Relaxed point defects in CdAlBiTe (Pmn21)

Each is one defect in a periodic cell, named by the atoms that it adds and removes. Nearby atoms may have rearranged, and its site needn't be the most stable one. Unless it was free, the lattice is the bulk crystal's, which may come from another functional.

Cd in place of one Bi atom (Al12Bi11Cd13Te12, charge +3), relaxed in r2SCAN:
48
Lattice="0 9.1214 -6.4859 0 9.1214 6.4859 13.6104 0 0" pbc="T T T"
Bi 2.297 10.137 -5.058
Bi 11.311 10.138 -5.051
Bi 6.804 10.178 -4.941
Al 2.288 8.028 -3.307
Al 6.805 7.99 -3.297
Al 11.325 8.025 -3.308
Cd 2.317 12.322 -3.206
Cd 11.291 12.324 -3.202
Cd 6.8 12.365 -3.133
Bi 0.001 7.988 -1.802
Bi 4.532 7.989 -1.729
Bi 9.08 7.984 -1.732
Te 0 12.42 -1.524
Te 4.585 3.395 -1.41
Te 9.046 3.394 -1.411
Te 0.004 3.464 -1.414
Te 4.514 12.445 -1.437
Te 9.088 12.447 -1.441
Al 4.595 1.125 -0.067
Al 9.016 1.128 -0.062
Al 13.607 10.134 -0.144
Al 4.602 10.161 -0.075
Al 8.993 10.161 -0.087
Al 13.607 1.198 -0.032
Cd 4.6 14.866 0.025
Cd 9.013 14.868 0.025
Cd 4.557 5.819 0.116
Cd 9.062 5.817 0.117
Cd 13.606 5.931 0.127
Cd 0.003 14.28 0.545
Bi 2.228 10.307 1.491
Bi 11.366 10.299 1.477
Bi 6.804 10.192 1.558
Te 6.81 5.683 1.84
Te 6.806 14.838 1.799
Te 2.376 14.855 1.809
Te 11.239 14.852 1.807
Te 2.242 5.716 1.851
Te 11.366 5.719 1.859
Al 2.694 8.035 2.947
Al 10.941 8.039 2.966
Al 6.814 7.977 3.151
Cd 6.817 12.429 3.319
Cd 2.327 12.464 3.416
Cd 11.3 12.453 3.402
Cd 13.586 9.264 3.839
Bi 4.628 8.03 4.818
Bi 8.994 8.034 4.823

Cd in place of one Bi atom (Al12Bi11Cd13Te12, charge +2, atomic moments summing to 0.4 μB), relaxed in r2SCAN:
48
Lattice="0 9.1214 -6.4859 0 9.1214 6.4859 13.6104 0 0" pbc="T T T"
Bi 2.356 10.143 -5.028
Bi 11.257 10.143 -5.026
Bi 6.805 10.195 -4.944
Al 2.269 8.011 -3.297
Al 6.805 7.983 -3.325
Al 11.342 8.009 -3.297
Cd 2.32 12.409 -3.237
Cd 6.807 12.411 -3.167
Cd 11.292 12.407 -3.235
Bi 0.001 7.994 -1.768
Bi 4.54 8.017 -1.755
Bi 9.072 8.013 -1.755
Te 0.001 3.415 -1.486
Te 0.001 12.415 -1.543
Te 4.531 12.483 -1.475
Te 9.082 12.481 -1.473
Te 4.565 3.407 -1.424
Te 9.052 3.407 -1.424
Al 4.623 1.116 -0.11
Al 8.989 1.118 -0.106
Al 0.002 10.156 -0.095
Al 4.572 10.201 -0.108
Al 9.038 10.198 -0.108
Cd 4.61 14.914 0.002
Cd 9.002 14.915 0
Cd 0.001 5.863 0.114
Cd 4.53 5.853 0.096
Cd 9.087 5.851 0.099
Al 0 1.371 0.161
Cd 0.001 14.279 0.524
Bi 2.279 10.231 1.457
Bi 6.806 10.216 1.486
Bi 11.333 10.227 1.456
Te 6.807 5.711 1.788
Te 2.253 5.781 1.848
Te 6.806 14.824 1.793
Te 2.375 14.852 1.796
Te 11.236 14.85 1.796
Te 11.361 5.78 1.853
Al 6.804 8.012 3.092
Al 2.46 8.085 3.168
Al 11.146 8.085 3.169
Cd 2.345 12.381 3.33
Cd 6.809 12.396 3.317
Cd 11.269 12.378 3.327
Cd 13.608 8.634 4.249
Bi 4.64 8.043 4.76
Bi 8.967 8.047 4.762

Al in place of one Te atom (Al13Bi12Cd12Te11, charge +1), relaxed in r2SCAN:
48
Lattice="0 9.1214 -6.4859 0 9.1214 6.4859 13.6104 0 0" pbc="T T T"
Bi 11.372 10.087 -5.006
Bi 2.215 10.15 -4.965
Bi 6.804 10.248 -4.969
Cd 11.048 12.345 -3.361
Cd 2.542 12.45 -3.352
Al 11.337 7.91 -3.322
Al 2.281 7.979 -3.27
Al 6.811 8.049 -3.316
Cd 6.809 12.449 -3.158
Bi 13.599 7.732 -1.785
Bi 9.079 8.042 -1.75
Bi 4.553 8.09 -1.737
Te 13.604 3.352 -1.478
Te 4.512 3.43 -1.441
Te 9.096 3.416 -1.446
Te 9.076 12.526 -1.385
Te 4.54 12.568 -1.39
Al 0.093 12.277 -1.005
Al 13.538 9.892 -0.21
Cd 0.123 14.779 -0.207
Al -0.001 1.114 -0.102
Al 9.06 1.135 -0.067
Al 9.078 10.211 -0.058
Al 4.522 10.258 -0.052
Al 4.53 1.163 -0.042
Cd 4.55 5.883 0.065
Cd 9.061 5.857 0.087
Cd 9.095 15.009 0.1
Cd 4.543 15.063 0.076
Cd 13.59 5.666 0.163
Bi 2.183 10.282 1.414
Bi 6.8 10.248 1.501
Bi 11.368 10.212 1.478
Te 11.44 14.834 1.674
Te 2.261 14.895 1.748
Te 2.275 5.819 1.821
Te 6.796 5.779 1.826
Te 6.81 14.892 1.792
Te 11.329 5.756 1.863
Al 2.231 8.134 3.169
Al 6.788 8.08 3.184
Al 11.34 8.064 3.219
Cd 6.803 12.443 3.329
Cd 2.275 12.468 3.276
Cd 11.329 12.458 3.266
Bi 4.502 8.128 4.73
Bi 9.058 8.075 4.747
Bi 0.003 8.063 4.759

Al in place of one Te atom (Al13Bi12Cd12Te11, charge +3), relaxed in r2SCAN:
48
Lattice="0 9.1214 -6.4859 0 9.1214 6.4859 13.6104 0 0" pbc="T T T"
Bi 2.211 10.075 -4.977
Bi 11.416 10.067 -4.973
Bi 6.809 10.275 -4.871
Al 6.803 7.999 -3.342
Cd 2.436 12.412 -3.271
Cd 11.149 12.409 -3.287
Al 2.341 7.905 -3.235
Al 11.265 7.899 -3.232
Cd 6.801 12.523 -3.129
Al 0.008 10.773 -2.776
Bi 13.607 7.874 -1.742
Bi 4.598 8.067 -1.701
Bi 9.006 8.063 -1.701
Te 0 3.46 -1.452
Te 4.518 3.466 -1.406
Te 9.095 3.459 -1.403
Te 4.516 12.557 -1.419
Te 9.089 12.554 -1.418
Al 0.007 1.185 -0.149
Al 0 10.108 -0.085
Al 4.592 10.267 -0.079
Al 9.019 10.263 -0.078
Al 4.632 1.217 -0.04
Al 8.991 1.211 -0.034
Cd 4.574 5.889 0.131
Cd 9.035 5.884 0.131
Cd 4.553 15.028 0.054
Cd 9.06 15.026 0.053
Cd 0.002 5.73 0.259
Cd -0.001 15.481 0.354
Bi 2.286 10.255 1.42
Bi 11.326 10.252 1.419
Bi 6.805 10.283 1.541
Te 2.304 14.814 1.796
Te 11.306 14.809 1.796
Te 6.805 14.86 1.775
Te 2.289 5.774 1.87
Te 6.805 5.832 1.887
Te 11.322 5.775 1.867
Al 2.296 8.113 3.167
Al 6.803 8.132 3.239
Al 11.314 8.111 3.171
Cd 2.283 12.369 3.334
Cd 11.327 12.361 3.336
Cd 6.807 12.463 3.368
Bi 0.001 8.15 4.671
Bi 4.508 8.142 4.787
Bi 9.1 8.14 4.787

Al in place of one Te atom (Al13Bi12Cd12Te11, charge +5), relaxed in r2SCAN:
48
Lattice="0 9.1214 -6.4859 0 9.1214 6.4859 13.6104 0 0" pbc="T T T"
Bi 2.361 10.132 -5.069
Bi 11.285 10.163 -5.029
Bi 6.822 10.378 -4.779
Al 0.037 9.808 -3.627
Cd 10.855 12.537 -3.469
Al 6.803 8.029 -3.383
Cd 2.652 12.478 -3.429
Al 2.397 7.943 -3.213
Al 11.225 7.961 -3.206
Cd 6.782 12.645 -3.006
Bi 4.643 8.093 -1.697
Bi 8.967 8.114 -1.709
Bi 0.004 7.935 -1.627
Te 0.01 3.445 -1.44
Te 4.536 3.484 -1.397
Te 9.088 3.479 -1.394
Te 4.481 12.591 -1.361
Te 9.087 12.61 -1.356
Al -0.001 1.142 -0.175
Al 4.878 1.19 -0.2
Al 8.791 1.184 -0.183
Al 4.626 10.276 -0.084
Al 8.987 10.287 -0.087
Cd 4.587 5.905 0.103
Cd 8.989 5.92 0.069
Cd 9.073 15.05 0.145
Cd 4.542 15.028 0.152
Cd 0.006 5.521 0.411
Al 0.004 9.872 0.376
Cd 13.606 15.45 0.372
Bi 2.402 10.278 1.53
Bi 11.218 10.309 1.52
Bi 6.808 10.327 1.563
Te 6.802 5.821 1.844
Te 11.258 5.904 1.804
Te 2.282 14.847 1.847
Te 6.81 14.874 1.805
Te 2.335 5.871 1.853
Te 11.322 14.865 1.852
Al 6.803 8.115 3.151
Al 11.269 8.166 3.241
Al 2.338 8.15 3.267
Cd 2.299 12.42 3.379
Cd 11.326 12.441 3.385
Cd 6.813 12.507 3.384
Bi 13.602 8.085 4.683
Bi 4.596 8.06 4.805
Bi 9.022 8.072 4.791

Al in place of one Te atom (Al13Bi12Cd12Te11, charge -3), relaxed in r2SCAN:
48
Lattice="0 9.1214 -6.4859 0 9.1214 6.4859 13.6104 0 0" pbc="T T T"
Bi 6.806 10.209 -5.031
Bi 2.266 10.269 -5.006
Bi 11.344 10.277 -5.003
Al 2.244 8.084 -3.331
Al 6.806 8.062 -3.316
Al 11.371 8.086 -3.334
Cd 6.806 12.357 -3.112
Cd 1.954 12.408 -3.03
Cd 11.664 12.413 -3.017
Bi 4.527 8.124 -1.76
Bi 9.087 8.123 -1.761
Bi 0.001 8.091 -1.719
Te 0.001 3.387 -1.452
Te 4.504 12.498 -1.483
Te 9.108 12.504 -1.482
Te 4.532 3.368 -1.446
Te 9.08 3.371 -1.446
Al 0.01 12.585 -1.405
Al 13.608 10.422 -0.205
Al 4.505 1.048 -0.09
Al 9.107 1.049 -0.091
Al 13.609 1.052 -0.129
Cd 4.523 5.889 0.013
Cd 9.086 5.89 0.015
Cd 13.608 5.861 0.043
Al 4.502 10.273 -0.03
Al 9.108 10.275 -0.033
Cd 0 14.673 0.032
Cd 4.508 14.912 0.077
Cd 9.097 14.915 0.081
Bi 2.208 10.151 1.501
Bi 6.806 10.183 1.497
Bi 11.399 10.153 1.502
Te 2.298 5.721 1.745
Te 11.31 5.721 1.747
Te 6.804 5.691 1.758
Te 6.801 14.863 1.826
Te 2.28 14.901 1.857
Te 11.33 14.903 1.855
Al 2.236 7.98 3.165
Al 6.804 7.974 3.151
Al 11.369 7.981 3.164
Cd 2.26 12.384 3.27
Cd 6.807 12.38 3.319
Cd 11.352 12.387 3.271
Bi 4.534 7.991 4.721
Bi 9.073 7.991 4.72
Bi 13.606 7.934 4.792

Al in place of one Te atom (Al13Bi12Cd12Te11, charge +4, atomic moments summing to 0.5 μB), relaxed in r2SCAN:
48
Lattice="0 9.1214 -6.4859 0 9.1214 6.4859 13.6104 0 0" pbc="T T T"
Bi 2.25 10.068 -5.027
Bi 11.368 10.073 -5.019
Bi 6.807 10.332 -4.815
Al 6.803 8.01 -3.36
Cd 2.455 12.397 -3.3
Cd 11.139 12.408 -3.312
Al 2.376 7.916 -3.23
Al 11.231 7.918 -3.227
Al 0.006 10.41 -3.075
Cd 6.804 12.603 -3.084
Bi 13.608 7.836 -1.735
Bi 4.619 8.08 -1.693
Bi 8.986 8.081 -1.694
Te 0.001 3.472 -1.452
Te 4.516 3.482 -1.41
Te 9.098 3.48 -1.41
Te 4.499 12.573 -1.413
Te 9.109 12.575 -1.411
Al 0.001 1.185 -0.159
Al 4.722 1.23 -0.084
Al 8.892 1.229 -0.083
Al 4.613 10.281 -0.085
Al 9.002 10.282 -0.084
Cd 4.574 5.895 0.125
Cd 9.031 5.894 0.12
Al 0.003 9.948 0.054
Cd 4.545 15.027 0.078
Cd 9.06 15.029 0.078
Cd 0.004 5.636 0.351
Cd 13.607 15.492 0.366
Bi 2.326 10.265 1.441
Bi 11.29 10.268 1.439
Bi 6.807 10.321 1.553
Te 2.297 14.828 1.809
Te 11.308 14.831 1.811
Te 6.803 14.872 1.775
Te 2.315 5.794 1.887
Te 11.296 5.8 1.877
Te 6.805 5.855 1.872
Al 2.317 8.131 3.196
Al 11.296 8.133 3.194
Al 6.805 8.151 3.208
Cd 2.282 12.385 3.338
Cd 11.333 12.387 3.336
Cd 6.807 12.5 3.38
Bi 0.001 8.136 4.674
Bi 4.538 8.131 4.805
Bi 9.075 8.133 4.804

Al in place of one Cd atom (Al25Bi24Cd23Te24, charge +1), relaxed in r2SCAN:
96
Lattice="0 9.1214 -12.9718 0 -9.1214 -12.9718 -13.6104 9.1214 0" pbc="T T T"
Bi -2.284 1.08 -24.445
Te -6.762 5.746 -24.125
Al -11.339 8.028 -22.761
Cd -6.793 3.286 -22.616
Cd -2.239 3.277 -22.638
Bi -0.001 -1.047 -21.209
Bi -9.069 8.066 -21.206
Te -9.066 3.411 -20.886
Te -4.505 3.412 -20.896
Te 0 3.414 -20.876
Al -4.519 1.115 -19.521
Al 0 1.114 -19.515
Al -9.091 10.235 -19.52
Cd -0.001 -3.246 -19.393
Cd -9.066 5.87 -19.384
Cd -4.531 5.863 -19.376
Bi -6.807 1.087 -17.982
Bi -2.253 1.072 -17.933
Bi -11.357 10.192 -17.932
Te -2.267 -3.377 -17.652
Te -11.345 5.744 -17.652
Te -6.804 5.745 -17.646
Te -2.266 5.749 -17.633
Al -6.812 -1.082 -16.296
Al -2.28 -1.118 -16.258
Al -11.331 8.003 -16.257
Al -6.798 8.038 -16.295
Al -2.27 8.037 -16.268
Cd -6.807 3.282 -16.153
Cd -11.327 3.309 -16.135
Cd -2.273 3.289 -16.131
Cd -11.336 12.409 -16.131
Bi -9.067 -1.059 -14.718
Bi -4.551 -1.04 -14.721
Bi -9.06 8.08 -14.721
Bi -4.543 8.062 -14.717
Bi -0.001 -1.128 -14.637
Te -9.07 3.401 -14.399
Te -4.546 3.411 -14.404
Te 0 3.385 -14.398
Te -9.064 12.533 -14.404
Te 0 -5.586 -14.32
Al 0 -7.978 -12.99
Al -9.063 1.11 -13.041
Al -4.549 1.13 -13.038
Al 0 1.122 -12.986
Al -4.548 10.233 -13.04
Al -9.062 10.25 -13.04
Cd -4.532 -3.253 -12.932
Al 0.001 -3.291 -12.88
Cd -9.08 5.868 -12.931
Cd -4.568 5.866 -12.891
Cd -0.001 5.877 -12.901
Cd -9.044 14.988 -12.891
Bi -11.326 1.079 -11.474
Bi -6.806 1.091 -11.467
Bi -2.283 1.122 -11.469
Bi -11.326 10.241 -11.47
Bi -6.806 10.211 -11.467
Te -2.144 -3.359 -11.26
Te -11.466 5.761 -11.258
Te -6.85 5.743 -11.154
Te -2.279 5.753 -11.174
Te -11.332 14.874 -11.174
Al -6.795 -1.084 -9.792
Al -2.236 -1.049 -9.806
Al -6.817 8.036 -9.793
Al -2.273 8.028 -9.79
Al -11.377 8.071 -9.806
Cd -11.369 3.274 -9.665
Cd -6.818 3.286 -9.643
Cd -2.275 3.316 -9.64
Cd -11.335 12.437 -9.642
Bi -4.513 -1.072 -8.245
Bi -0.002 -1.049 -8.211
Bi -9.1 8.048 -8.245
Bi -4.543 8.066 -8.234
Te -9.104 3.412 -7.922
Te -4.546 3.412 -7.914
Te 0.001 3.414 -7.918
Al -4.522 1.119 -6.558
Al -9.09 10.239 -6.559
Al 0 1.136 -6.539
Cd 0 -3.255 -6.392
Cd -9.082 5.863 -6.403
Cd -4.546 5.871 -6.411
Bi -6.804 1.086 -5.009
Bi -2.262 1.095 -4.97
Bi -11.348 10.216 -4.97
Te -11.346 5.749 -4.659
Te -6.81 5.745 -4.673
Al -11.341 8.038 -3.295
Cd -6.804 3.282 -3.181
Cd -2.283 3.309 -3.163
Bi -0.001 -1.013 -1.737
Te -4.54 3.402 -1.428

Te in place of one Bi atom (Al24Bi23Cd24Te25, charge +1), relaxed in r2SCAN:
96
Lattice="0 9.1214 -12.9718 0 -9.1214 -12.9718 -13.6104 9.1214 0" pbc="T T T"
Bi -2.269 1.063 -24.462
Te -6.798 5.728 -24.132
Al -11.336 8.018 -22.772
Cd -6.803 3.27 -22.63
Cd -2.285 3.25 -22.634
Bi -0.001 -1.074 -21.214
Bi -9.062 8.048 -21.212
Te -9.067 3.403 -20.891
Te -4.539 3.389 -20.891
Te -0.002 3.389 -20.915
Al -4.539 1.1 -19.531
Al 0 1.098 -19.517
Al -9.071 10.221 -19.531
Cd -0.002 -3.281 -19.39
Cd -4.552 5.835 -19.383
Cd -9.072 5.856 -19.384
Bi -6.799 1.073 -17.959
Bi -2.273 1.066 -17.97
Bi -11.336 10.188 -17.97
Te -2.268 -3.396 -17.652
Te -11.344 5.725 -17.656
Te -2.264 5.746 -17.673
Te -6.808 5.726 -17.642
Al -6.803 -1.104 -16.284
Al -2.27 -1.106 -16.288
Al -11.34 8.014 -16.289
Al -6.807 8.017 -16.284
Al -2.263 8.015 -16.272
Cd -2.264 3.267 -16.154
Cd -11.345 12.388 -16.152
Cd -11.351 3.273 -16.148
Cd -6.807 3.27 -16.132
Bi -9.073 -1.074 -14.73
Bi -4.533 -1.081 -14.724
Bi 0.001 -1.075 -14.738
Bi -9.078 8.04 -14.725
Bi -4.538 8.047 -14.728
Te 0 -5.729 -14.405
Te -9.089 3.398 -14.402
Te -4.523 3.384 -14.4
Te 0 3.395 -14.411
Te -9.085 12.506 -14.398
Al 0 1.097 -13.065
Al 0.001 -8.019 -13.043
Al -9.076 1.1 -13.049
Al -4.541 1.088 -13.042
Al -9.07 10.209 -13.041
Al -4.534 10.221 -13.048
Cd -4.521 -3.264 -12.883
Cd 0 -3.262 -12.914
Cd -9.091 5.858 -12.883
Cd -4.543 5.852 -12.901
Cd 0 5.851 -12.902
Cd -9.068 14.974 -12.902
Bi -11.341 1.063 -11.489
Bi -6.808 1.077 -11.485
Bi -2.249 1.093 -11.481
Bi -11.362 10.214 -11.479
Bi -6.803 10.198 -11.485
Te -6.813 5.728 -11.16
Te -2.271 5.734 -11.17
Te -11.339 14.855 -11.169
Te -2.236 -3.383 -11.125
Te -11.375 5.736 -11.124
Al -6.798 -1.1 -9.811
Al -2.306 -1.08 -9.816
Al -11.305 8.04 -9.815
Al -6.814 8.022 -9.811
Al -2.276 8.019 -9.8
Cd -11.325 3.249 -9.66
Cd -6.806 3.27 -9.657
Cd -2.287 3.287 -9.659
Cd -11.323 12.408 -9.658
Bi -4.531 -1.073 -8.211
Te -0.001 -1.051 -8.24
Bi -9.081 8.049 -8.21
Bi -4.55 8.047 -8.24
Te -9.07 3.389 -7.918
Te -4.542 3.401 -7.919
Te -0.001 3.359 -7.94
Al -4.555 1.119 -6.556
Al -9.056 10.241 -6.556
Al 0 1.122 -6.514
Cd -0.001 -3.337 -6.4
Cd -9.058 5.835 -6.411
Cd -4.539 5.856 -6.412
Bi -2.286 1.048 -5.004
Bi -6.811 1.073 -4.987
Bi -11.324 10.17 -5.004
Te -11.347 5.744 -4.703
Te -6.803 5.726 -4.669
Al -11.348 8.014 -3.302
Cd -6.802 3.27 -3.16
Cd -2.26 3.272 -3.176
Bi 0.001 -1.073 -1.747
Te -4.521 3.397 -1.429

Bi in place of one Te atom (Al24Bi25Cd24Te23, charge -1), relaxed in r2SCAN:
96
Lattice="0 9.1214 -12.9718 0 -9.1214 -12.9718 -13.6104 9.1214 0" pbc="T T T"
Bi -2.286 1.092 -24.452
Te -6.811 5.727 -24.119
Al -11.359 8.031 -22.775
Cd -6.813 3.262 -22.618
Cd -2.227 3.284 -22.594
Bi -0.001 -1.074 -21.19
Bi -9.086 8.056 -21.209
Te -9.083 3.388 -20.879
Te -4.567 3.385 -20.895
Bi -13.609 12.566 -20.904
Al -4.523 1.108 -19.517
Al 0 1.137 -19.546
Al -9.089 10.228 -19.517
Cd -0.001 -3.268 -19.392
Cd -4.53 5.835 -19.382
Cd -9.077 5.856 -19.384
Bi -2.256 1.038 -17.958
Bi -6.802 1.068 -17.969
Bi -11.354 10.159 -17.958
Te -2.267 -3.398 -17.639
Te -11.344 5.721 -17.64
Te -6.808 5.723 -17.646
Te -2.28 5.742 -17.618
Al -6.804 -1.105 -16.287
Al -2.282 -1.11 -16.269
Al -11.329 8.01 -16.27
Al -6.807 8.017 -16.287
Al -2.28 8.02 -16.265
Cd -2.273 3.252 -16.152
Cd -11.337 12.374 -16.152
Cd -11.34 3.259 -16.138
Cd -6.804 3.262 -16.138
Bi -9.058 -1.077 -14.723
Bi -4.55 -1.078 -14.716
Bi 0 -1.082 -14.721
Bi -9.062 8.044 -14.717
Bi -4.554 8.045 -14.722
Te 0 -5.74 -14.396
Te -9.069 3.386 -14.396
Te -4.538 3.387 -14.393
Te 0 3.386 -14.405
Te -9.072 12.507 -14.393
Al 0 -8.032 -13.022
Al -9.076 1.086 -13.042
Al -4.539 1.094 -13.034
Al 0 1.095 -13.037
Al -9.071 10.215 -13.033
Al -4.534 10.208 -13.041
Cd -4.55 -3.266 -12.898
Cd -0.001 -3.272 -12.886
Cd -9.061 5.855 -12.899
Cd -4.54 5.853 -12.894
Cd 0 5.852 -12.899
Cd -9.072 14.974 -12.895
Bi -11.324 1.089 -11.482
Bi -6.808 1.069 -11.478
Bi -2.269 1.066 -11.473
Bi -11.341 10.188 -11.473
Bi -6.802 10.191 -11.478
Te -2.295 -3.385 -11.18
Te -11.316 5.736 -11.182
Te -2.27 5.73 -11.158
Te -11.341 14.851 -11.157
Te -6.801 5.727 -11.147
Al -6.808 -1.1 -9.788
Al -2.253 -1.111 -9.791
Al -11.36 8.01 -9.792
Al -6.804 8.022 -9.788
Al -2.253 8.032 -9.803
Cd -2.264 3.268 -9.653
Cd -11.345 12.389 -9.652
Cd -11.381 3.282 -9.626
Cd -6.797 3.262 -9.646
Bi -4.532 -1.081 -8.235
Bi -0.001 -1.087 -8.203
Bi -9.081 8.04 -8.235
Bi -4.526 8.056 -8.236
Te -9.043 3.383 -7.924
Te -4.526 3.387 -7.907
Te 0.001 3.396 -7.915
Al 0 1.101 -6.567
Al -9.074 10.215 -6.551
Al -4.536 1.093 -6.55
Cd -0.001 -3.319 -6.392
Cd -9.083 5.833 -6.412
Cd -4.535 5.854 -6.412
Bi -6.809 1.068 -4.998
Bi -2.264 1.061 -4.991
Bi -11.346 10.183 -4.992
Te -6.804 5.723 -4.675
Te -11.33 5.741 -4.646
Al -11.33 8.019 -3.295
Cd -6.806 3.262 -3.167
Cd -2.271 3.259 -3.166
Bi 0 -1.069 -1.752
Te -4.541 3.386 -1.424

Cd in place of one Al atom (Al23Bi24Cd25Te24, charge -1), relaxed in r2SCAN:
96
Lattice="0 9.1214 -12.9718 0 -9.1214 -12.9718 -13.6104 9.1214 0" pbc="T T T"
Bi -2.333 1.085 -24.427
Te -6.803 5.743 -24.148
Al -11.307 8.054 -22.775
Cd -6.812 3.275 -22.651
Cd -2.31 3.26 -22.623
Bi 0 -1.046 -21.245
Bi -9.048 8.053 -21.207
Te -9.075 3.404 -20.9
Te -4.577 3.407 -20.881
Te -13.608 12.523 -20.921
Al 0.001 1.115 -19.552
Al -4.548 1.111 -19.533
Al -9.061 10.23 -19.534
Cd 0 -3.235 -19.414
Cd -9.039 5.866 -19.392
Cd -4.571 5.869 -19.407
Bi -6.812 1.079 -17.969
Bi -2.268 1.089 -17.986
Bi -11.34 10.208 -17.986
Te -2.285 -3.358 -17.691
Te -2.296 5.715 -17.707
Te -11.325 5.762 -17.693
Te -6.8 5.74 -17.624
Al -6.816 -1.085 -16.275
Al -2.269 -1.083 -16.306
Al -11.342 8.036 -16.306
Al -6.793 8.037 -16.274
Al -2.253 7.989 -16.319
Cd -11.357 3.313 -16.165
Cd -2.271 3.286 -16.16
Cd -11.337 12.404 -16.16
Cd -6.812 3.271 -16.137
Bi -4.531 -1.061 -14.734
Bi -9.094 -1.044 -14.732
Bi 0 -1.035 -14.744
Bi -9.079 8.059 -14.734
Bi -4.516 8.081 -14.731
Te -13.609 3.575 -14.509
Te -9.079 3.39 -14.411
Te -4.531 3.405 -14.41
Te 0.001 3.405 -14.427
Te -9.078 12.527 -14.409
Cd 0 -7.985 -13.09
Al -4.507 1.112 -13.053
Al 0.001 1.125 -13.068
Al -9.102 10.232 -13.054
Al -9.055 1.112 -13.014
Al -4.554 10.236 -13.012
Cd -4.527 -3.27 -12.917
Cd -0.001 -3.221 -12.915
Cd -9.085 5.851 -12.916
Cd -4.529 5.881 -12.915
Cd -0.002 5.878 -12.943
Cd -9.081 15.002 -12.914
Bi -11.277 1.082 -11.457
Bi -6.764 1.079 -11.502
Bi -2.25 1.085 -11.486
Bi -11.358 10.206 -11.486
Bi -6.845 10.201 -11.502
Te -2.266 -3.385 -11.166
Te -11.346 5.734 -11.166
Te -6.807 5.743 -11.177
Te -2.264 5.758 -11.172
Te -11.348 14.88 -11.174
Al -6.796 -1.085 -9.814
Al -2.266 -1.095 -9.81
Al -11.347 8.025 -9.811
Al -6.814 8.036 -9.815
Al -2.305 8.055 -9.802
Cd -11.297 3.257 -9.654
Cd -6.795 3.274 -9.68
Cd -2.264 3.297 -9.675
Cd -11.342 12.419 -9.676
Bi -9.077 8.069 -8.251
Bi -0.001 -1.054 -8.243
Bi -4.535 -1.05 -8.249
Bi -4.564 8.054 -8.235
Te -9.03 3.405 -7.91
Te -4.533 3.406 -7.93
Te -13.608 12.527 -7.927
Al -4.526 1.118 -6.56
Al 0.001 1.116 -6.553
Al -9.083 10.236 -6.561
Cd -0.001 -3.268 -6.435
Cd -9.042 5.866 -6.436
Cd -4.571 5.866 -6.42
Bi -6.797 1.079 -4.998
Bi -2.268 1.081 -4.988
Bi -11.34 10.2 -4.989
Te -11.315 5.713 -4.735
Te -6.811 5.74 -4.654
Al -11.358 7.986 -3.347
Cd -6.798 3.271 -3.167
Cd -2.25 3.315 -3.192
Bi 0 -1.118 -1.834
Te -4.53 3.39 -1.441

One Cd vacancy (Al24Bi24Cd23Te24, charge -2), relaxed in r2SCAN:
95
Lattice="0 9.1214 -12.9718 0 -9.1214 -12.9718 -13.6104 9.1214 0" pbc="T T T"
Bi -2.244 1.119 -24.455
Te -6.782 5.741 -24.145
Al -11.351 8.049 -22.801
Cd -2.281 3.426 -22.72
Cd -6.8 3.276 -22.639
Bi 0 -1.058 -21.217
Bi -9.083 8.059 -21.222
Te -9.079 3.392 -20.904
Te -4.522 3.394 -20.903
Te 0 3.407 -20.935
Al -4.517 1.109 -19.527
Al -0.001 1.14 -19.55
Al -9.096 10.229 -19.526
Cd -0.001 -3.269 -19.392
Cd -9.098 5.858 -19.389
Cd -4.545 5.858 -19.396
Bi -2.25 1.047 -17.957
Bi -6.8 1.073 -17.973
Bi -11.362 10.166 -17.957
Te -2.269 5.739 -17.654
Te -2.264 -3.382 -17.645
Te -11.347 5.739 -17.647
Te -6.813 5.738 -17.649
Al -6.772 -1.094 -16.27
Al -6.839 8.028 -16.27
Al -2.265 8.033 -16.288
Al -2.119 -1.099 -16.213
Cd -2.259 3.266 -16.159
Al -11.494 8.021 -16.213
Cd -11.348 12.386 -16.159
Cd -11.461 3.294 -16.068
Cd -6.822 3.271 -16.137
Bi -9.065 -1.054 -14.728
Bi -4.488 -1.09 -14.738
Bi -9.124 8.034 -14.74
Bi -4.546 8.066 -14.727
Bi -0.001 -1.458 -14.488
Te -9.089 3.41 -14.407
Te -4.535 3.383 -14.409
Te -13.609 12.468 -14.406
Te -9.073 12.506 -14.41
Te -13.608 3.571 -14.266
Al 0.001 0.956 -13.161
Al 0.001 -7.918 -13.116
Al -9.089 1.122 -13.037
Al -4.514 1.076 -13.046
Al -9.095 10.199 -13.047
Al -4.52 10.241 -13.035
Cd -0.001 5.835 -12.929
Cd -4.556 5.855 -12.912
Cd -9.056 14.978 -12.913
Cd -4.423 -3.255 -12.837
Cd -9.189 5.871 -12.835
Bi -2.233 1.033 -11.503
Bi -11.364 1.122 -11.484
Bi -6.8 1.074 -11.492
Bi -11.376 10.156 -11.503
Bi -6.81 10.195 -11.492
Te -2.069 -3.351 -11.308
Te -11.545 5.773 -11.31
Te -6.83 5.739 -11.173
Te -2.274 5.737 -11.175
Te -11.338 14.86 -11.176
Al -2.265 -1.186 -9.851
Al -11.346 7.937 -9.852
Al -6.798 -1.095 -9.797
Al -6.814 8.026 -9.797
Al -2.262 8.048 -9.828
Cd -2.263 3.24 -9.699
Cd -6.813 3.274 -9.665
Cd -11.333 3.429 -9.749
Cd -11.347 12.363 -9.698
Bi 0 -1.063 -8.26
Bi -4.517 -1.065 -8.248
Bi -9.095 8.056 -8.247
Bi -4.53 8.059 -8.25
Te -9.09 3.392 -7.93
Te -4.531 3.392 -7.933
Te 0 3.389 -7.934
Al -4.525 1.103 -6.554
Al 0 1.093 -6.558
Al -9.086 10.224 -6.553
Cd -0.001 -3.264 -6.442
Cd -9.068 5.857 -6.424
Cd -4.512 5.857 -6.417
Bi -6.811 1.073 -5.002
Bi -2.262 1.11 -4.971
Bi -11.348 10.231 -4.972
Te -11.344 5.737 -4.682
Te -6.798 5.738 -4.68
Al -11.346 8.032 -3.317
Cd -6.786 3.272 -3.167
Cd -2.145 3.293 -3.095
Bi 0 -1.049 -1.741
Te -4.52 3.406 -1.435
